Relaxed point defects in GaTi3O12Tl9 (Pm)

Each is one defect in a periodic cell, named by the atoms that it adds and removes. Nearby atoms may have rearranged, and its site needn't be the most stable one. Unless it was free, the lattice is the bulk crystal's, which may come from another functional.

O in place of one Tl atom (Ga4O49Ti12Tl35, charge -1), loosely relaxed in r2SCAN:
100
Lattice="0.0333 7.6465 -9.8726 0.0333 -7.6465 -9.8726 -12.8203 0 -0.0242" pbc="T T T"
Ga -11.787 0.002 -19.542
O -10.687 -0.062 -18.004
Tl -8.128 -0.013 -17.166
Tl -2.012 0.007 -17.196
O -4.461 -0.031 -16.775
Tl -11.451 1.852 -16.58
Tl -11.375 -1.876 -16.447
O -8.713 1.973 -15.809
O -8.826 -1.908 -15.667
Ti -5.075 0.015 -15.088
O -5.509 1.871 -14.916
O -5.515 -1.905 -14.84
O -7.015 -3.838 -14.63
O -7.04 -0.006 -14.58
Ti -7.493 1.933 -14.482
O -6.937 3.836 -14.484
Ti -7.501 -1.934 -14.439
O -3.717 -3.838 -13.837
O -3.688 -0.062 -13.845
O -3.826 3.852 -13.659
Tl -1.162 -3.904 -13.374
Tl -1.153 0.075 -13.352
Tl -1.4 3.838 -13.422
Tl -10.793 1.931 -12.945
O -8.302 1.982 -12.87
Tl -4.081 -1.993 -12.7
O -8.142 -1.935 -12.747
Tl -10.628 -1.82 -12.553
Tl -4.328 -5.712 -12.281
Tl -4.355 5.743 -12.268
Tl -4.343 1.925 -12.238
O -1.957 -5.764 -11.892
O -1.958 -1.878 -11.944
O -1.957 1.881 -11.874
O -1.994 5.773 -11.873
Tl -7.162 3.839 -11.676
Tl -7.213 -3.72 -11.328
Tl -7.046 -0.202 -11.302
O -5.427 -1.963 -11.132
O -10.56 0.223 -11.102
O -10.648 3.816 -11.077
O -10.531 -3.99 -11.036
Ti -1.326 -5.712 -10.169
O -0.828 -3.816 -10.247
Ti -1.284 -1.912 -10.206
Ti -1.325 1.906 -10.153
O -0.911 3.825 -10.165
Ti -1.357 5.732 -10.168
O -0.793 -0.002 -10.147
Tl -9.17 1.858 -10.033
Tl -9.229 -5.881 -9.854
Tl -9.282 5.827 -9.804
Ti -11.698 -3.82 -9.689
O -12.171 -1.941 -9.676
Ga -11.721 -0.005 -9.668
Ti -11.789 3.828 -9.671
O -12.266 5.714 -9.602
O -12.255 -5.709 -9.499
O -12.267 1.963 -9.458
O -2.619 -5.687 -8.93
O -2.496 -1.927 -8.901
O -2.618 1.899 -8.914
O -2.636 5.735 -8.9
Tl -5.054 -1.935 -8.455
Tl -5.118 5.714 -8.502
Tl -5.104 -5.68 -8.423
Tl -5.102 1.891 -8.417
O -10.733 3.918 -8.163
O -10.732 -3.846 -8.12
O -10.804 0 -8.031
Tl -8.38 -0.119 -7.58
Tl -8.268 -3.743 -7.494
Tl -8.174 3.797 -7.362
Tl -1.949 0.005 -7.293
Tl -2.072 -3.832 -7.209
Tl -2.142 3.824 -7.225
O -4.519 3.86 -7.027
O -4.407 -3.934 -6.942
O -4.315 0.077 -6.903
Tl -11.516 -1.909 -6.67
Tl -11.501 1.924 -6.702
O -8.75 1.802 -5.983
O -8.809 -1.9 -5.88
Ga -5.125 3.791 -5.284
Ga -5.062 -3.818 -5.214
O -5.578 -1.881 -5.239
Ti -5.035 -0.006 -5.244
O -5.572 1.879 -5.152
Ti -7.527 1.883 -4.664
Ti -7.506 -1.907 -4.649
O -6.988 -0.015 -4.546
O -3.745 -0.012 -3.981
Tl -1.296 -0.021 -3.503
Tl -10.788 -1.875 -2.994
O -8.288 -1.927 -2.982
Tl -10.775 1.865 -3.027
O -8.32 1.893 -3.032
Tl -7.191 0.02 -1.825
O -10.615 0 -1.216
O -0.913 0.011 -0.221

O in place of one Tl atom (Ga4O49Ti12Tl35, charge -3), loosely relaxed in r2SCAN:
100
Lattice="0.0333 7.6465 -9.8726 0.0333 -7.6465 -9.8726 -12.8203 0 -0.0242" pbc="T T T"
Ga -11.557 -0.024 -19.637
O -10.649 -0.07 -17.987
Tl -8.213 0.075 -17.446
Tl -1.751 -0.05 -17.082
O -4.12 -0.053 -16.723
Tl -11.392 1.936 -16.715
Tl -11.331 -1.943 -16.528
O -8.677 -1.838 -15.853
O -8.697 1.859 -15.787
O -5.527 -1.912 -15.169
O -5.519 1.827 -15.171
Ti -4.952 -0.047 -15.093
O -6.951 -3.854 -14.651
Ti -7.439 -1.94 -14.552
Ti -7.424 1.865 -14.526
O -6.91 -0.036 -14.372
O -6.877 3.756 -14.441
O -3.76 -0.047 -13.763
O -3.822 -3.84 -13.668
O -3.798 3.781 -13.693
Tl -1.382 -3.843 -13.398
Tl -1.383 3.845 -13.45
Tl -1.168 -0.108 -13.179
O -8.188 -2.017 -12.89
Tl -10.707 1.821 -12.935
O -8.218 1.9 -12.868
Tl -10.817 -1.869 -12.793
Tl -4.328 1.923 -12.262
Tl -4.336 5.743 -12.271
Tl -4.358 -5.747 -12.246
Tl -4.232 -2.009 -12.104
O -2.027 2.038 -11.938
O -1.873 -2.095 -11.812
O -1.952 5.767 -11.811
O -1.921 -5.671 -11.726
Tl -7.047 -0.09 -11.719
Tl -7.137 3.789 -11.688
Tl -7.591 -3.965 -11.434
O -10.125 -4.09 -11.14
O -10.458 0.218 -11.123
O -10.607 3.649 -11.08
O -0.731 0.035 -10.701
O -11.78 -2.062 -10.501
Ti -1.297 1.834 -10.261
Ti -1.163 -5.713 -10.079
O -0.852 3.776 -10.149
Ti -1.228 5.719 -10.14
Ti -1.176 -1.912 -10.047
Ti -11.456 -3.866 -9.905
O -0.675 -3.814 -9.859
Tl -9.202 -1.651 -9.851
Tl -9.163 1.777 -9.852
O -11.99 -5.75 -9.823
Tl -9.251 5.594 -9.822
Ga -11.809 -0.095 -9.732
Ti -11.76 3.709 -9.679
O -12.104 5.628 -9.641
O -12.272 1.847 -9.453
O -2.67 -1.973 -9.038
O -2.52 1.73 -8.96
O -2.453 5.718 -8.826
O -2.367 -5.776 -8.737
Tl -5.027 -2.005 -8.465
O -0.198 -1.056 -8.507
Tl -4.971 1.875 -8.452
Tl -4.884 -5.78 -8.356
O -10.686 -3.651 -8.276
O -10.402 -0.053 -8.34
Tl -4.935 5.711 -8.332
O -10.68 3.759 -8.175
Tl -8.194 -3.928 -7.587
Tl -7.906 -0.068 -7.413
Tl -7.95 3.807 -7.398
Tl -1.958 3.7 -7.254
Tl -1.97 -3.696 -7.234
Tl -1.876 0.046 -7.116
O -4.369 -3.833 -6.98
O -4.463 -0.056 -6.964
O -4.318 3.746 -6.964
Tl -11.519 -1.775 -6.752
Tl -11.279 1.733 -6.752
O -8.561 -2.04 -6.042
O -8.689 1.859 -6.028
Ga -5.016 -3.873 -5.248
Ti -5.027 -0.04 -5.249
O -5.52 1.851 -5.151
Ga -5.022 3.796 -5.241
O -5.509 -1.934 -5.136
Ti -7.431 -1.977 -4.663
O -7.004 -0.045 -4.665
Ti -7.464 1.875 -4.706
O -3.703 -0.026 -4.01
Tl -1.27 0.033 -3.406
O -8.289 1.865 -3.086
Tl -10.804 -1.99 -3.034
O -8.29 -1.96 -3.031
Tl -10.771 1.758 -2.82
Tl -7.568 0.046 -1.654
O -10.386 -0.248 -1.278
O -0.723 -0.02 -0.193

O in place of one Tl atom (Ga4O49Ti12Tl35, charge -2, atomic moments summing to 0.8 μB), loosely relaxed in r2SCAN:
100
Lattice="0.0333 7.6465 -9.8726 0.0333 -7.6465 -9.8726 -12.8203 0 -0.0242" pbc="T T T"
Ga -11.793 -0.015 -19.545
O -10.686 -0.084 -18.006
Tl -8.118 -0.032 -17.161
Tl -2.048 0.006 -17.161
O -4.482 0.006 -16.905
Tl -11.455 1.835 -16.577
Tl -11.386 -1.884 -16.459
O -8.752 1.955 -15.829
O -8.834 -1.901 -15.646
Ti -5.072 0.032 -15.187
O -5.554 -1.871 -15.021
O -5.598 1.896 -15.042
O -7.003 -3.833 -14.629
O -7.053 0.011 -14.516
Ti -7.531 1.927 -14.5
O -6.961 3.846 -14.489
Ti -7.481 -1.918 -14.446
O -3.638 0.104 -14.093
O -3.747 -3.865 -13.824
O -3.85 3.819 -13.66
Tl -1.276 -3.852 -13.432
Tl -1.192 0.018 -13.395
Tl -1.422 3.809 -13.419
Tl -10.825 1.919 -12.932
O -8.358 2.032 -12.888
O -8.058 -1.955 -12.719
Tl -4.142 -1.902 -12.554
Tl -10.566 -1.841 -12.533
Tl -4.358 -5.642 -12.293
Tl -4.339 1.839 -12.323
Tl -4.369 5.735 -12.265
O -1.971 -5.722 -11.869
O -1.846 -1.886 -11.893
O -1.95 1.837 -11.868
O -2.006 5.758 -11.883
Tl -7.137 3.838 -11.717
Tl -7.219 -3.774 -11.232
Tl -6.975 -0.244 -11.226
O -10.539 0.216 -11.094
O -10.639 3.845 -11.093
O -10.534 -4.01 -11.024
O -5.504 -2.122 -10.804
Ti -1.327 -5.715 -10.156
O -0.816 -3.826 -10.15
Ti -1.251 -1.913 -10.161
Ti -1.312 1.898 -10.153
O -0.901 3.819 -10.188
Ti -1.363 5.725 -10.175
O -0.769 0.002 -10.072
Tl -9.125 1.845 -10.08
Tl -9.237 -5.897 -9.845
Tl -9.263 5.82 -9.825
Ti -11.687 -3.833 -9.665
O -12.123 -1.946 -9.65
Ga -11.697 0.001 -9.654
Ti -11.777 3.833 -9.682
O -12.278 5.711 -9.592
O -12.242 -5.734 -9.495
O -12.239 1.976 -9.48
O -2.616 -5.701 -8.91
O -2.514 -1.914 -8.886
O -2.599 1.903 -8.904
O -2.642 5.718 -8.913
Tl -5.104 -5.635 -8.461
Tl -5.128 5.69 -8.511
Tl -5.079 1.872 -8.417
Tl -5.109 -1.926 -8.35
O -10.717 3.929 -8.174
O -10.718 -3.867 -8.096
O -10.783 0.009 -8.02
Tl -8.362 -0.11 -7.597
Tl -8.256 -3.748 -7.496
Tl -8.142 3.821 -7.363
Tl -1.92 -0.007 -7.297
Tl -2.054 -3.82 -7.223
Tl -2.137 3.82 -7.221
O -4.509 3.831 -7.037
O -4.379 -3.92 -6.94
O -4.276 0.111 -6.865
Tl -11.502 -1.902 -6.669
Tl -11.471 1.936 -6.694
O -8.743 1.822 -6.027
O -8.805 -1.891 -5.903
Ga -5.108 3.812 -5.28
Ga -5.079 -3.828 -5.223
O -5.57 -1.878 -5.216
Ti -5.032 0.008 -5.224
O -5.584 1.878 -5.159
Ti -7.511 -1.9 -4.659
Ti -7.536 1.896 -4.684
O -7 -0.011 -4.569
O -3.763 0.002 -3.938
Tl -1.323 0.013 -3.475
O -8.362 1.855 -3.074
Tl -10.787 -1.872 -3.006
O -8.291 -1.912 -2.989
Tl -10.804 1.867 -3.015
Tl -7.184 0.05 -1.849
O -10.623 -0.023 -1.223
O -0.917 0.004 -0.249

Ga in place of one O atom (Ga5O47Ti12Tl36, charge +1), loosely relaxed in r2SCAN:
100
Lattice="0.0333 7.6465 -9.8726 0.0333 -7.6465 -9.8726 -12.8203 0 -0.0242" pbc="T T T"
Ga -11.691 -0.056 -19.635
O -10.63 0.021 -18.073
Tl -8.135 -0.181 -17.423
Tl -1.714 0.017 -17.157
Tl -11.407 -1.897 -16.679
O -4.034 -0.007 -16.627
Tl -11.323 1.903 -16.626
O -8.665 1.865 -15.996
O -8.736 -1.883 -15.71
O -5.632 1.878 -15.397
O -5.599 -1.811 -15.094
Ti -4.988 0.023 -15.106
Ti -7.432 1.862 -14.741
O -6.945 -3.835 -14.477
Ti -7.47 -1.922 -14.454
O -6.94 3.745 -14.367
O -7.055 0.075 -14.255
O -3.83 3.759 -13.757
O -3.846 0.112 -13.734
O -3.93 -3.832 -13.581
Tl -1.474 -3.825 -13.433
Tl -1.371 3.796 -13.422
Tl -1.311 0.004 -13.333
Tl -10.746 -1.884 -12.979
Tl -10.868 1.863 -12.967
O -8.221 -1.946 -12.792
Ga -7.964 3.538 -12.526
Tl -4.341 5.619 -12.275
Tl -4.382 -5.757 -12.176
Tl -4.39 -1.898 -12.169
Tl -4.338 1.982 -12.223
O -2.044 -5.755 -11.868
O -2.04 -1.904 -11.871
O -2.041 1.891 -11.859
O -2.029 5.733 -11.872
Tl -7.137 0.123 -11.715
Tl -7.197 -3.846 -11.569
O -10.522 -3.788 -11.2
O -10.513 0.039 -11.198
O -10.691 3.823 -11.215
Tl -6.065 3.81 -10.409
Ti -1.257 -5.744 -10.22
O -0.798 -3.832 -10.248
Ti -1.277 -1.928 -10.21
O -0.789 -0.011 -10.222
Ti -1.332 1.894 -10.168
O -0.897 3.812 -10.171
Ti -1.331 5.731 -10.177
Tl -9.097 5.615 -10.138
Tl -9.219 -1.745 -9.983
Tl -9.236 -5.927 -9.93
Tl -9.185 1.928 -9.949
Ti -11.676 -3.829 -9.809
Ga -11.743 0.017 -9.773
Ti -11.77 3.813 -9.755
O -12.108 -5.727 -9.745
O -12.141 -1.938 -9.661
O -12.225 1.934 -9.593
O -12.227 5.682 -9.565
O -2.435 -5.744 -8.873
O -2.481 -1.929 -8.89
O -2.532 5.775 -8.86
O -2.534 1.853 -8.847
Tl -4.922 -5.769 -8.355
Tl -4.958 -1.911 -8.394
O -10.613 -3.847 -8.296
O -10.614 3.789 -8.31
O -10.627 0.002 -8.239
Tl -4.984 1.856 -8.222
Tl -4.973 5.785 -8.204
Tl -8.076 -3.809 -7.638
Tl -8.124 0.046 -7.466
Tl -1.835 -0.048 -7.269
Tl -8.124 3.82 -7.335
Tl -1.94 -3.831 -7.226
Tl -2.004 3.819 -7.22
O -4.306 -3.809 -7.019
O -4.373 3.806 -6.874
Tl -11.384 -1.906 -6.812
O -4.193 -0.068 -6.789
Tl -11.42 1.858 -6.785
O -8.684 -1.95 -6.046
O -8.761 1.873 -5.875
Ga -5.023 -3.829 -5.317
O -5.674 -1.951 -5.324
Ti -5.068 -0.07 -5.211
O -5.631 1.797 -5.217
Ga -5.085 3.797 -5.177
Ti -7.539 -1.955 -4.696
Ti -7.508 1.881 -4.602
O -7.088 -0.09 -4.446
O -3.868 -0.107 -3.885
Tl -1.365 -0.003 -3.472
O -8.514 -2.272 -3.109
Tl -11.015 -1.837 -3.084
Tl -10.789 1.862 -3.053
O -8.271 1.918 -2.942
Tl -7.128 -0.067 -1.828
O -10.523 -0.112 -1.306
O -0.803 -0.016 -0.357

Ga in place of one O atom (Ga5O47Ti12Tl36, charge +3), loosely relaxed in r2SCAN:
100
Lattice="0.0333 7.6465 -9.8726 0.0333 -7.6465 -9.8726 -12.8203 0 -0.0242" pbc="T T T"
O -10.6 -0.052 -18.204
Tl -7.948 0.006 -17.398
Tl -1.81 0.084 -17.1
Tl -11.315 -1.88 -16.695
Tl -11.276 1.926 -16.714
O -4.256 0.33 -16.584
O -8.687 2.001 -16.011
O -8.669 -1.903 -15.883
O -5.487 -1.748 -15.048
Ti -5.08 0.127 -15.026
O -5.85 2.275 -14.964
O -6.864 -3.824 -14.693
Ti -7.428 -1.954 -14.591
Ti -7.614 1.806 -14.608
O -7.1 0.044 -14.473
O -3.898 0.236 -13.699
O -3.668 3.824 -13.696
O -3.922 -3.827 -13.527
Tl -1.455 -3.826 -13.364
Tl -1.303 3.823 -13.374
Tl -1.402 0.032 -13.337
Tl -10.73 -1.952 -13.054
O -8.433 2.324 -13.078
Tl -11.069 1.659 -12.951
O -8.177 -1.983 -12.942
Tl -4.401 -5.774 -12.166
Tl -4.4 -1.873 -12.168
Tl -4.354 2.072 -12.152
Tl -4.356 5.575 -12.148
O -2.078 -5.809 -11.85
O -2.077 -1.843 -11.854
Ga -8.517 3.805 -11.882
O -2.033 1.952 -11.794
O -2.033 5.697 -11.794
Tl -7.13 0.004 -11.702
Tl -7.124 -3.821 -11.64
O -10.44 3.817 -11.474
O -10.541 -3.823 -11.261
O -10.463 -0.129 -11.271
O -0.845 -3.825 -10.285
Tl -6.235 3.821 -10.299
Ti -1.296 -5.735 -10.205
Ti -1.297 -1.914 -10.207
Ti -1.273 1.912 -10.152
Ti -1.271 5.733 -10.153
O -0.798 0 -10.134
O -12.044 5.714 -10.053
Tl -9.217 -5.772 -9.988
Tl -9.218 -1.872 -9.985
O -12.047 1.929 -10.045
Ti -11.641 3.821 -9.998
O -0.795 3.823 -10.021
Ga -11.724 -7.614 -9.874
Ti -11.706 -3.824 -9.864
Ga -11.728 -0.036 -9.874
Tl -9.2 5.98 -9.856
Tl -9.201 1.66 -9.841
O -12.151 -5.696 -9.727
O -12.154 -1.953 -9.725
O -2.47 -5.713 -8.858
O -2.472 -1.934 -8.861
O -2.43 1.868 -8.775
O -2.429 5.777 -8.776
Tl -4.896 -5.662 -8.465
Tl -4.896 -1.984 -8.467
O -10.628 3.822 -8.51
O -10.585 -3.824 -8.395
O -10.637 0.048 -8.33
Tl -4.854 1.84 -8.164
Tl -4.854 5.805 -8.167
Tl -7.927 -3.821 -7.668
Tl -7.971 -0.012 -7.517
Tl -8.077 3.823 -7.474
Tl -1.812 -3.822 -7.238
Tl -1.842 -0.086 -7.228
Tl -1.871 3.823 -7.177
O -4.168 -3.822 -7
O -4.281 3.821 -6.866
Tl -11.309 -1.922 -6.842
Tl -11.35 1.884 -6.822
O -4.286 -0.329 -6.709
O -8.721 -2.001 -6.132
O -8.702 1.903 -6.011
Ga -4.777 -3.821 -5.296
Ti -5.115 -0.132 -5.152
O -5.526 1.744 -5.177
Ga -4.971 3.82 -5.18
O -5.877 -2.265 -5.094
Ti -7.646 -1.81 -4.73
Ti -7.464 1.953 -4.716
O -7.139 -0.046 -4.585
O -3.932 -0.234 -3.826
Tl -1.434 -0.033 -3.467
O -8.46 -2.362 -3.209
Tl -10.764 1.935 -3.179
Tl -11.103 -1.679 -3.079
O -8.212 1.987 -3.066
Tl -7.162 0.004 -1.828
O -10.494 0.127 -1.401
O -0.828 -0.002 -0.256

Ga in place of one O atom (Ga5O47Ti12Tl36, charge +5), loosely relaxed in r2SCAN:
100
Lattice="0.0333 7.6465 -9.8726 0.0333 -7.6465 -9.8726 -12.8203 0 -0.0242" pbc="T T T"
Ga -11.685 0.042 -19.624
O -10.511 -0.083 -18.133
Tl -7.953 0.014 -17.318
Tl -1.922 0.063 -17.217
Tl -11.306 -1.9 -16.578
O -4.42 0.372 -16.603
Tl -11.34 1.869 -16.614
O -8.788 1.943 -15.886
O -8.665 -1.928 -15.827
O -5.428 -1.888 -15.104
Ti -5.03 -0.089 -15.009
O -6.841 -3.824 -14.553
Ti -7.432 -1.993 -14.553
O -6.965 -0.016 -14.526
Ti -7.73 1.679 -14.492
O -6.061 2.531 -14.509
O -3.843 0.129 -13.688
O -3.932 3.825 -13.675
O -3.751 -3.818 -13.648
Tl -1.293 -3.819 -13.474
Tl -1.29 -0.052 -13.507
Tl -1.345 3.824 -13.431
Ga -5.691 3.812 -12.967
Tl -10.735 -1.92 -12.936
O -8.198 -1.942 -12.913
O -8.555 1.948 -12.938
Tl -11.077 1.738 -12.785
Tl -4.263 -5.654 -12.177
Tl -4.268 -1.989 -12.175
O -1.921 -5.786 -11.917
O -1.925 -1.856 -11.914
Tl -4.138 1.686 -11.852
O -1.88 1.854 -11.901
O -1.882 5.793 -11.9
Tl -4.143 5.956 -11.865
Tl -7.118 -3.827 -11.636
Tl -7.168 -0.068 -11.62
Tl -8.045 3.822 -11.607
O -10.382 3.826 -11.225
O -10.514 -3.824 -11.115
O -10.431 -0.067 -11.133
Ti -1.265 -5.733 -10.225
O -0.806 -3.822 -10.216
Ti -1.265 -1.912 -10.225
Ti -1.215 1.912 -10.196
O -0.755 3.824 -10.199
Ti -1.216 5.737 -10.196
O -0.764 -0.002 -10.101
Tl -9.215 -5.748 -9.875
Tl -9.215 -1.9 -9.88
Ga -11.717 -0.04 -9.752
O -12.05 1.935 -9.795
Ti -11.619 3.824 -9.831
O -12.052 5.713 -9.79
Ti -11.695 -3.823 -9.734
Tl -9.268 1.658 -9.726
Tl -9.266 5.99 -9.73
O -12.142 -5.699 -9.595
O -12.14 -1.946 -9.598
O -2.557 -5.721 -8.982
O -2.555 -1.924 -8.979
O -2.511 1.91 -8.968
O -2.509 5.739 -8.964
Tl -4.997 -5.732 -8.625
Tl -4.996 -1.913 -8.627
O -10.545 0.087 -8.259
Tl -4.95 1.933 -8.328
O -10.6 3.822 -8.328
Tl -4.949 5.726 -8.325
O -10.592 -3.823 -8.242
Tl -8.056 -3.817 -7.479
Tl -8.011 3.823 -7.487
Tl -1.903 -3.823 -7.381
Tl -7.991 -0.021 -7.446
Tl -1.951 -0.06 -7.346
Tl -1.902 3.824 -7.282
O -4.35 -3.824 -7.135
O -4.287 3.829 -6.973
Tl -11.376 -1.86 -6.745
O -4.446 -0.361 -6.742
Tl -11.338 1.908 -6.703
O -8.833 -1.932 -6.002
O -8.693 1.923 -5.955
Ga -4.846 -3.832 -5.458
O -5.453 1.901 -5.237
Ga -4.907 3.83 -5.238
Ti -5.049 0.108 -5.147
O -6.977 0.008 -4.659
Ti -7.457 1.987 -4.682
O -6.125 -2.579 -4.635
Ti -7.765 -1.68 -4.614
O -3.869 -0.127 -3.822
Tl -1.316 0.051 -3.631
O -8.585 -1.943 -3.057
Tl -10.761 1.902 -3.062
O -8.224 1.929 -3.044
Tl -11.108 -1.752 -2.914
Tl -7.192 0.066 -1.741
O -10.466 0.068 -1.26
O -0.798 0.004 -0.231

Ga in place of one O atom (Ga5O47Ti12Tl36, charge -1), loosely relaxed in r2SCAN:
100
Lattice="0.0333 7.6465 -9.8726 0.0333 -7.6465 -9.8726 -12.8203 0 -0.0242" pbc="T T T"
Ga -11.699 -0.045 -19.686
O -10.647 -0.015 -18.111
Tl -8.155 -0.23 -17.415
Tl -1.71 0.018 -17.164
Tl -11.44 -1.872 -16.675
Tl -11.324 1.868 -16.67
O -4.003 0.019 -16.606
O -8.68 1.764 -16.042
O -8.777 -1.824 -15.568
O -5.643 1.853 -15.41
O -5.605 -1.801 -15.094
Ti -4.97 0.021 -15.087
Ti -7.471 1.831 -14.761
O -6.93 -3.82 -14.458
O -6.947 3.742 -14.503
Ti -7.459 -1.892 -14.37
O -7.022 0.092 -14.173
O -3.848 3.721 -13.76
O -3.853 -3.831 -13.672
O -3.832 0.077 -13.726
Tl -1.424 -3.827 -13.43
Tl -1.339 0.008 -13.353
Tl -1.405 3.778 -13.43
Tl -10.729 -1.858 -13.018
Tl -10.863 1.884 -13.036
O -8.153 -1.965 -12.689
Ga -8.025 3.467 -12.689
Tl -4.393 5.574 -12.253
Tl -4.374 -5.727 -12.19
Tl -4.364 -2.003 -12.142
Tl -4.353 1.969 -12.141
O -2.023 -5.733 -11.87
O -2.008 -1.899 -11.858
O -2.053 5.698 -11.87
O -2.025 1.892 -11.843
Tl -6.826 0.051 -11.552
Tl -7.1 -3.855 -11.432
O -10.582 -3.795 -11.221
O -10.561 0.058 -11.226
O -10.697 3.791 -11.22
Tl -6.308 3.833 -10.43
Ti -1.269 -5.735 -10.203
O -0.822 -3.822 -10.197
Ti -1.273 -1.914 -10.182
O -0.793 0 -10.165
O -0.893 3.808 -10.159
Tl -9.047 5.595 -10.153
Ti -1.331 5.721 -10.184
Tl -9.14 -1.692 -10.092
Tl -9.022 1.929 -10.101
Ti -1.327 1.899 -10.146
Tl -9.179 -5.989 -10.039
Ti -11.678 -3.825 -9.799
Ga -11.72 0.029 -9.758
O -12.144 -5.724 -9.71
Ti -11.755 3.811 -9.748
O -12.151 -1.933 -9.639
O -12.223 5.691 -9.64
O -12.231 1.943 -9.539
O -2.465 -5.749 -8.868
O -2.5 -1.914 -8.875
O -2.549 1.876 -8.839
O -2.511 5.759 -8.844
Tl -4.981 -1.914 -8.398
Tl -4.964 -5.791 -8.343
O -10.621 -3.854 -8.28
O -10.657 3.852 -8.266
O -10.663 0.009 -8.187
Tl -5.02 1.867 -8.222
Tl -4.978 5.808 -8.223
Tl -8.106 -3.817 -7.664
Tl -8.199 0.107 -7.469
Tl -1.855 -0.035 -7.259
Tl -8.163 3.832 -7.263
Tl -1.97 -3.834 -7.238
Tl -2.028 3.825 -7.209
O -4.333 -3.816 -7.03
O -4.402 3.823 -6.918
Tl -11.399 -1.911 -6.819
O -4.209 -0.083 -6.815
Tl -11.475 1.881 -6.798
O -8.692 -1.9 -6.067
O -8.802 1.86 -5.767
Ga -5.044 -3.855 -5.319
O -5.645 -1.944 -5.314
Ti -5.056 -0.057 -5.213
O -5.618 1.817 -5.219
Ga -5.089 3.817 -5.203
Ti -7.52 -1.935 -4.735
Ti -7.492 1.894 -4.553
O -7.056 -0.078 -4.454
O -3.836 -0.079 -3.917
Tl -1.376 -0.026 -3.452
O -8.449 -2.272 -3.135
Tl -10.978 -1.856 -3.114
Tl -10.767 1.91 -3.134
O -8.197 1.925 -2.873
Tl -7.036 -0.094 -1.774
O -10.622 -0.039 -1.421
O -0.84 -0.014 -0.361

Ga in place of one O atom (Ga5O47Ti12Tl36, charge -3), loosely relaxed in r2SCAN:
100
Lattice="0.0333 7.6465 -9.8726 0.0333 -7.6465 -9.8726 -12.8203 0 -0.0242" pbc="T T T"
O -10.841 0.069 -18.215
Tl -1.909 -0.077 -17.302
Tl -7.837 0.017 -16.885
O -4.282 0.007 -16.832
Tl -11.991 1.894 -16.652
Tl -11.395 -1.613 -16.464
Ga -9.431 1.954 -15.629
O -8.685 -1.929 -15.522
O -5.48 -1.874 -15.078
Ti -4.974 0.021 -15.14
O -5.557 1.881 -15.141
O -6.839 -3.848 -14.439
Ti -7.352 -1.945 -14.335
O -6.846 -0.014 -14.187
O -6.79 3.851 -14.226
Ti -7.315 1.93 -14.146
O -3.657 0.06 -13.923
O -3.714 -3.857 -13.849
O -3.711 3.791 -13.777
Tl -1.278 3.752 -13.581
Tl -1.29 -3.826 -13.539
Tl -1.173 0.071 -13.528
Tl -10.701 1.917 -13.173
Tl -10.572 -1.646 -12.903
O -8.062 -2.008 -12.648
O -8.043 1.947 -12.469
Tl -4.257 -1.965 -12.402
Tl -4.237 1.941 -12.284
O -1.884 -1.797 -12.065
O -1.87 5.663 -12.066
O -2.019 -5.775 -12.037
O -1.878 1.872 -11.948
Tl -6.904 -0.125 -11.435
Tl -6.969 3.96 -11.404
Tl -7.224 -3.953 -11.341
O -10.535 -3.667 -11.282
O -10.352 -0.075 -10.894
O -10.431 3.93 -10.821
Ti -1.332 -5.737 -10.35
O -0.92 -3.812 -10.382
Ti -1.297 -1.879 -10.332
Ti -1.312 5.674 -10.315
O -0.761 0.024 -10.157
Ti -1.256 1.907 -10.224
O -0.808 3.786 -10.235
O -12.185 -5.722 -10.074
Tl -9.139 1.854 -10.076
Ti -11.778 -3.814 -9.988
O -12.236 -1.945 -9.765
Tl -9.226 -1.97 -9.716
Tl -9.235 6.006 -9.668
Ga -11.718 -0.016 -9.616
Ti -11.718 3.849 -9.57
O -12.285 5.707 -9.613
O -12.17 1.937 -9.466
Tl -9.347 -5.782 -9.096
O -2.597 -1.882 -9.1
O -2.639 5.669 -9.124
O -2.528 -5.733 -9.003
O -2.574 1.918 -9.001
Tl -5.141 -1.988 -8.485
Tl -5.098 1.931 -8.456
Tl -5.163 5.773 -8.482
Tl -5.021 -5.725 -8.448
O -10.858 -3.845 -8.418
O -10.812 -0.156 -7.964
O -10.831 3.936 -7.965
Tl -1.98 -0.051 -7.433
Tl -2.099 3.867 -7.369
Tl -2.033 -3.753 -7.349
Tl -8.292 0.001 -7.317
Tl -8.268 3.843 -7.288
Tl -7.874 -3.775 -7.104
O -4.452 3.863 -7.09
O -4.392 -3.847 -7.016
O -4.359 -0.041 -7.046
Tl -11.408 -2.153 -6.585
Tl -11.54 1.828 -6.643
O -8.752 1.871 -5.755
O -8.703 -1.841 -5.667
O -5.559 1.867 -5.371
Ga -5.013 -3.846 -5.26
O -5.545 -1.889 -5.276
Ti -5.011 -0.012 -5.342
Ga -5.03 3.822 -5.33
Ti -7.415 1.907 -4.571
Ti -7.388 -1.88 -4.463
O -6.876 0.014 -4.428
O -3.674 0.011 -4.147
Tl -1.214 -0.019 -3.598
Tl -10.638 -2.104 -3.003
Tl -10.644 1.8 -2.888
O -8.16 1.943 -2.893
O -8.131 -1.887 -2.779
Tl -4.381 1.925 -2.563
Tl -4.275 -1.916 -2.516
Tl -7.193 0.114 -1.548
O -10.547 -0.227 -1.373
O -0.924 -0.029 -0.446
Ga -11.865 -0.029 -0.066
